Relaxed structures: Cmcm BaPd(010) on Fm-3m PtIn2(110)

4 cells of BaPd(010) on 3 of PtIn2(110), with [100] along [1-10]; the film is strained by +3.9% and +2.8% in the plane and −5.0% along its normal. The learned potential PET-MAD placed the film on the substrate, for up to three pairs of terminations. DFT then relaxed up to 6 Å on each side of the interface, with the rest of the substrate held and the rest of the film rigid, and the same atoms of each slab alone.

The interface (16 Ba, 36 In, 16 Pd and 18 Pt atoms), relaxed in r2SCAN+rVV10:
86
Lattice="4.5161 0 0 0 19.1603 0 0 0 35.84" pbc="T T F"
In 4.514 1.643 6.803
In 4.514 4.732 6.804
In 4.514 8.03 6.803
In 4.514 11.118 6.804
In 4.514 14.417 6.803
In 4.514 17.505 6.804
Pt 2.256 3.189 6.917
Pt 2.256 9.576 6.917
Pt 2.256 15.963 6.917
Pt 4.515 6.383 9.044
Pt 4.515 12.77 9.044
Pt 4.515 19.156 9.044
In 2.257 1.582 9.091
In 2.259 4.801 9.086
In 2.257 7.969 9.091
In 2.259 11.187 9.086
In 2.257 14.355 9.091
In 2.259 17.574 9.086
In 0 1.597 11.319
Pt 2.258 3.193 11.319
In 0 4.79 11.319
In 0 7.983 11.319
Pt 2.258 9.58 11.319
In 0 11.177 11.319
In 0 14.37 11.319
Pt 2.258 15.967 11.319
In 0 17.564 11.319
In 2.258 1.561 13.519
In 2.258 4.832 13.516
Pt 0 6.426 13.563
In 2.258 8.038 13.589
In 2.257 11.166 13.595
Pt 4.516 12.777 13.569
In 2.257 14.387 13.598
In 2.258 17.515 13.587
Pt 0 19.126 13.563
In 4.515 1.639 15.719
Pt 2.257 3.2 15.709
In 4.515 4.76 15.722
In 4.515 8.074 15.761
In 4.515 11.218 15.827
In 4.515 14.341 15.825
In 4.516 17.485 15.764
Pt 2.257 9.585 15.92
Pt 2.257 15.974 15.921
Pt 4.515 6.407 17.824
Pt 4.515 19.156 17.825
In 2.257 1.693 18.001
In 2.257 4.71 18.005
In 2.257 11.266 18.003
In 2.257 14.299 18.007
Pt 4.515 12.782 18.148
In 2.257 7.907 18.324
In 2.257 17.661 18.323
Ba 4.515 10.039 20.206
Ba 4.515 15.541 20.203
Pd 2.257 12.786 20.391
Ba 4.515 0.889 20.592
Pd 2.257 3.209 20.576
Ba 4.515 5.536 20.595
Pd 2.256 7.926 21.2
Pd 2.256 17.659 21.201
Pd 2.257 10.485 22.467
Pd 2.256 15.096 22.46
Pd 2.257 0.906 22.721
Pd 2.257 5.523 22.725
Ba 4.515 12.793 23.131
Ba 4.515 3.213 23.534
Ba 4.514 8.058 23.511
Ba 4.515 17.528 23.508
Ba 2.256 0.819 25.924
Ba 2.256 5.609 25.924
Ba 2.256 10.399 25.924
Ba 2.256 15.189 25.924
Pd 0.004 3.217 26.773
Pd 0.004 8.007 26.773
Pd 0.004 12.797 26.773
Pd 0.004 17.587 26.773
Pd 0 0.824 28.098
Pd 0 5.614 28.098
Pd 0 10.404 28.098
Pd 0 15.194 28.098
Ba 2.26 3.216 29.122
Ba 2.26 8.007 29.122
Ba 2.26 12.797 29.122
Ba 2.26 17.587 29.122

The strained slab of Cmcm BaPd(010) alone (16 Ba and 16 Pd atoms), relaxed in r2SCAN+rVV10:
32
Lattice="4.5161 0 0 0 19.1603 0 0 0 22.4" pbc="T T F"
Ba 4.511 0.83 6.755
Ba 4.511 5.62 6.755
Ba 4.511 10.41 6.755
Ba 4.511 15.2 6.755
Pd 2.252 3.225 7.759
Pd 2.252 8.016 7.759
Pd 2.252 12.806 7.759
Pd 2.252 17.596 7.759
Pd 2.253 0.83 9.096
Pd 2.253 5.62 9.096
Pd 2.253 10.411 9.096
Pd 2.253 15.201 9.096
Ba 4.511 3.225 9.965
Ba 4.511 8.015 9.965
Ba 4.511 12.805 9.965
Ba 4.511 17.595 9.965
Ba 2.252 0.829 12.409
Ba 2.252 5.619 12.409
Ba 2.252 10.409 12.409
Ba 2.252 15.199 12.409
Pd 0 3.227 13.258
Pd 0 8.018 13.258
Pd 0 12.807 13.258
Pd 0 17.598 13.258
Pd 4.513 0.834 14.583
Pd 4.513 5.624 14.583
Pd 4.513 10.414 14.583
Pd 4.513 15.204 14.583
Ba 2.256 3.227 15.608
Ba 2.256 8.017 15.608
Ba 2.256 12.807 15.608
Ba 2.256 17.597 15.608
